Relaxed structures: Na2SnF6

In Na2SnF6, one Na atom in 6 was replaced by Mg, Hg or Pb. All runs used one cell of 27 atoms, in which the atoms and the lattice relaxed.

Na2SnF6 (P-31m), relaxed in r2SCAN+rVV10:
{"group": "P-31m", "cell": {"a": 5.392, "c": 4.72}, "sites": [["F", "6k", 0, 0.3008, 0.7392], ["Na", "2c", "1/3", "2/3", 0], ["Sn", "1b", 0, 0, 0.5]]}

Mg substituting for Na in Na2SnF6 (P-31m), 1 in 6, relaxed in r2SCAN:
{"group": "R32", "cell": {"a": 9.335, "c": 14.119}, "sites": [["F", "18f", 0.0866, 0.8644, 0.2511], ["F", "18f", 0.0913, 0.5605, 0.2438], ["F", "18f", 0.0957, 0.8869, 0.9183], ["Mg", "3a", 0, 0, 0], ["Na", "6c", 0, 0, 0.3462], ["Na", "9d", 0, 0.3417, 0], ["Sn", "9e", 0, 0.6566, 0.5]]}

Mg substituting for Na in Na2SnF6 (P-31m), 1 in 6, relaxed in PBEsol:
{"group": "R32", "cell": {"a": 9.412, "c": 14.171}, "sites": [["F", "18f", 0.0857, 0.8633, 0.7512], ["F", "18f", 0.0911, 0.5608, 0.7436], ["F", "18f", 0.0951, 0.8864, 0.4182], ["Mg", "3b", 0, 0, 0.5], ["Na", "6c", 0, 0, 0.1534], ["Na", "9e", 0, 0.3415, 0.5], ["Sn", "9d", 0, 0.6567, 0]]}

Mg substituting for Na in Na2SnF6 (P-31m), 1 in 6, relaxed in r2SCAN+rVV10:
{"group": "R32", "cell": {"a": 9.281, "c": 14.055}, "sites": [["F", "18f", 0.0869, 0.8658, 0.2511], ["F", "18f", 0.0914, 0.5598, 0.2439], ["F", "18f", 0.0969, 0.8882, 0.9184], ["Mg", "3a", 0, 0, 0], ["Na", "6c", 0, 0, 0.3467], ["Na", "9d", 0, 0.3421, 0], ["Sn", "9e", 0, 0.6561, 0.5]]}

Hg substituting for Na in Na2SnF6 (P-31m), 1 in 6, spin-polarized, relaxed in r2SCAN:
{"group": "R32", "cell": {"a": 9.641, "c": 14.307}, "sites": [["F", "18f", 0.0737, 0.5638, 0.0816], ["F", "18f", 0.0914, 0.554, 0.4049], ["F", "18f", 0.0922, 0.8688, 0.0834], ["Hg", "3b", 0, 0, 0.5], ["Na", "6c", 0, 0, 0.18], ["Na", "9e", 0, 0.3341, 0.5], ["Sn", "9d", 0, 0.68, 0]]}

Hg substituting for Na in Na2SnF6 (P-31m), 1 in 6, spin-polarized, relaxed in PBEsol:
{"group": "R32", "cell": {"a": 9.711, "c": 14.362}, "sites": [["F", "18f", 0.0807, 0.5652, 0.08], ["F", "18f", 0.0918, 0.5576, 0.4072], ["F", "18f", 0.0935, 0.867, 0.0827], ["Hg", "3b", 0, 0, 0.5], ["Na", "6c", 0, 0, 0.1775], ["Na", "9e", 0, 0.3341, 0.5], ["Sn", "9d", 0, 0.6777, 0]]}

Hg substituting for Na in Na2SnF6 (P-31m), 1 in 6, spin-polarized, relaxed in r2SCAN+rVV10:
{"group": "R32", "cell": {"a": 9.57, "c": 14.213}, "sites": [["F", "18f", 0.0726, 0.5633, 0.0822], ["F", "18f", 0.0917, 0.552, 0.4042], ["F", "18f", 0.0923, 0.871, 0.084], ["Hg", "3b", 0, 0, 0.5], ["Na", "6c", 0, 0, 0.1817], ["Na", "9e", 0, 0.3339, 0.5], ["Sn", "9d", 0, 0.6814, 0]]}

Pb substituting for Na in Na2SnF6 (P-31m), 1 in 6, relaxed in r2SCAN:
{"group": "R32", "cell": {"a": 9.718, "c": 14.312}, "sites": [["F", "18f", 0.0838, 0.5585, 0.0806], ["F", "18f", 0.0991, 0.8664, 0.0833], ["F", "18f", 0.1002, 0.8679, 0.7421], ["Na", "6c", 0, 0, 0.171], ["Na", "9e", 0, 0.3477, 0.5], ["Pb", "3b", 0, 0, 0.5], ["Sn", "9d", 0, 0.6744, 0]]}

Pb substituting for Na in Na2SnF6 (P-31m), 1 in 6, relaxed in PBEsol:
{"group": "R32", "cell": {"a": 9.787, "c": 14.368}, "sites": [["F", "18f", 0.0873, 0.5601, 0.5801], ["F", "18f", 0.0986, 0.8661, 0.2431], ["F", "18f", 0.0993, 0.8657, 0.5828], ["Na", "6c", 0, 0, 0.3299], ["Na", "9d", 0, 0.3477, 0], ["Pb", "3a", 0, 0, 0], ["Sn", "9e", 0, 0.6738, 0.5]]}

Pb substituting for Na in Na2SnF6 (P-31m), 1 in 6, relaxed in r2SCAN+rVV10:
{"group": "R32", "cell": {"a": 9.654, "c": 14.218}, "sites": [["F", "18f", 0.0824, 0.557, 0.0811], ["F", "18f", 0.0992, 0.8678, 0.0838], ["F", "18f", 0.1014, 0.8702, 0.7413], ["Na", "6c", 0, 0, 0.1717], ["Na", "9e", 0, 0.3477, 0.5], ["Pb", "3b", 0, 0, 0.5], ["Sn", "9d", 0, 0.6749, 0]]}
